Relaxed surfaces of Mn11Sb8 (Pnma)

Miller indices refer to the conventional cell with roughly a = 14.2 Å, b = 5.7 Å, c = 17.8 Å. A slab's termination, or an adsorbate's site, needn't be the most stable one. Unless it was free, the lattice is the bulk crystal's, which may come from another functional.

A (100) slab (44 Mn and 32 Sb atoms, net moment 0.1 μB), relaxed in r2SCAN with the first 26 atoms held:
76
Lattice="5.7059 0 0 0 17.4471 0 0 0 28.748" pbc="T T F"
Mn 1.426 8.289 11.923
Sb 4.279 8.34 11.902
Sb 1.426 5.48 12.122
Mn 4.279 0.216 12.368
Mn 2.902 3.125 12.723
Mn 5.657 3.125 12.723
Mn 4.279 5.788 12.964
Mn 1.426 12.83 13.501
Sb 2.883 15.369 13.48
Sb 5.676 15.369 13.48
Sb 4.279 11.81 13.552
Mn 1.426 0.459 14.009
Sb 1.426 10.118 13.986
Mn 4.279 9.183 14.739
Sb 4.279 1.394 14.762
Sb 1.426 3.086 15.196
Mn 4.279 4.106 15.247
Sb 0.03 6.645 15.268
Sb 2.823 6.645 15.268
Mn 1.426 14.512 15.784
Mn 0.049 11.848 16.025
Mn 2.804 11.848 16.025
Mn 1.426 8.939 16.38
Sb 4.279 14.203 16.626
Mn 4.279 17.012 16.825
Sb 1.426 17.064 16.846
Sb 0.019 1.675 7.296
Sb 2.834 1.675 7.296
Sb 4.279 6.84 7.429
Mn 4.279 16.645 7.494
Sb 1.426 5.454 7.653
Mn 4.279 4.108 7.842
Sb 4.279 11.989 8.082
Mn 1.426 11.861 8.237
Mn 0.045 14.417 8.489
Mn 2.808 14.417 8.489
Mn 1.426 17.008 8.65
Mn 4.279 9.225 9.112
Sb 1.426 9.142 9.233
Mn 1.426 3.461 9.585
Mn 4.279 1.497 9.764
Mn 0.015 6.609 9.88
Mn 2.838 6.609 9.88
Sb 4.279 16.058 10.198
Sb 4.279 4.156 10.557
Sb 1.426 13.005 10.738
Mn 4.279 13.065 10.81
Mn 1.426 15.689 11.136
Sb 1.426 1.152 11.25
Mn 0.007 10.661 11.302
Mn 2.846 10.661 11.302
Mn 2.86 1.937 17.446
Mn 5.699 1.937 17.446
Sb 4.279 9.876 17.498
Mn 4.279 6.965 17.612
Mn 1.426 4.342 17.938
Sb 4.279 4.281 18.01
Sb 1.426 12.88 18.191
Sb 1.426 7.334 18.55
Mn 2.868 15.333 18.868
Mn 5.691 15.333 18.868
Mn 1.426 10.22 18.984
Mn 4.279 12.184 19.163
Sb 4.279 0.419 19.515
Mn 1.426 0.501 19.636
Mn 4.279 8.285 20.098
Mn 2.898 5.694 20.259
Mn 5.661 5.694 20.259
Mn 4.279 3.137 20.511
Sb 1.426 3.265 20.666
Mn 1.426 12.831 20.906
Sb 4.279 14.177 21.095
Mn 1.426 7.921 21.254
Sb 1.426 15.564 21.319
Sb 2.872 10.399 21.452
Sb 5.687 10.399 21.452

A (101) slab (44 Mn and 32 Sb atoms, net moment 0.1 μB), relaxed in r2SCAN with the first 37 atoms held:
76
Lattice="5.7059 0 0 0 23.1376 0 0 0 28.6284" pbc="T T F"
Mn 4.279 9.956 11.363
Mn 4.279 6.165 11.522
Mn 4.279 1.341 11.907
Sb 1.426 11.089 12.023
Sb 1.426 5.362 12.153
Mn 4.279 12.584 12.19
Mn 1.426 22.256 12.202
Mn 1.426 8.15 12.533
Mn 1.426 17.204 12.696
Sb 4.279 3.802 12.937
Mn 1.426 2.602 12.984
Sb 4.279 17.989 13.129
Sb 4.279 8.243 13.482
Mn 1.426 13.479 13.588
Sb 1.426 19.922 13.608
Mn 4.279 20.849 13.831
Sb 2.883 0.341 14.252
Sb 5.676 0.341 14.252
Mn 2.902 10.624 14.368
Mn 5.657 10.624 14.368
Mn 2.856 6.048 14.55
Mn 5.703 6.048 14.55
Sb 4.279 13.268 14.769
Mn 4.279 16.002 15.123
Sb 1.426 15.977 15.173
Sb 1.426 8.453 15.462
Mn 0.003 18.563 15.636
Mn 2.85 18.563 15.636
Sb 1.426 3.83 15.677
Mn 4.279 3.777 15.695
Mn 1.426 21.578 15.935
Sb 1.426 12.277 16.208
Mn 4.279 8.773 16.299
Mn 1.426 1.208 16.552
Sb 4.279 20.842 16.644
Mn 4.279 11.542 16.916
Mn 1.426 6.204 17.157
Sb 2.858 22.74 6.99
Sb 5.701 22.74 6.99
Mn 1.426 2.01 7.836
Sb 4.279 3.208 7.851
Sb 1.426 4.871 8.27
Mn 4.279 20.75 8.524
Sb 1.426 19.302 8.56
Mn 4.279 5.774 8.873
Mn 4.279 0.792 9.103
Sb 4.279 18.036 9.107
Mn 1.426 21.92 9.315
Sb 0.001 8.018 9.805
Sb 2.852 8.018 9.805
Mn 1.426 17.036 10.063
Mn 2.893 3.7 10.326
Mn 5.666 3.7 10.326
Sb 1.426 1.318 10.536
Mn 0.037 19.392 11.131
Mn 2.816 19.392 11.131
Sb 4.279 21.817 11.057
Sb 2.86 15.018 11.395
Sb 5.699 15.018 11.395
Mn 2.895 14.451 17.036
Mn 5.664 14.451 17.036
Sb 4.279 6.197 17.371
Sb 4.279 1.597 17.453
Mn 1.426 17.174 17.793
Sb 4.279 16.654 18.009
Mn 0.061 3.895 18.179
Mn 2.792 3.895 18.179
Mn 0.058 22.354 18.343
Mn 2.795 22.354 18.343
Mn 4.279 19.291 18.831
Sb 1.426 19.649 19.087
Mn 1.426 1.372 19.286
Mn 4.279 2.422 20.181
Sb 1.426 3.704 20.567
Mn 1.426 21.889 20.653
Sb 4.279 22.797 20.738
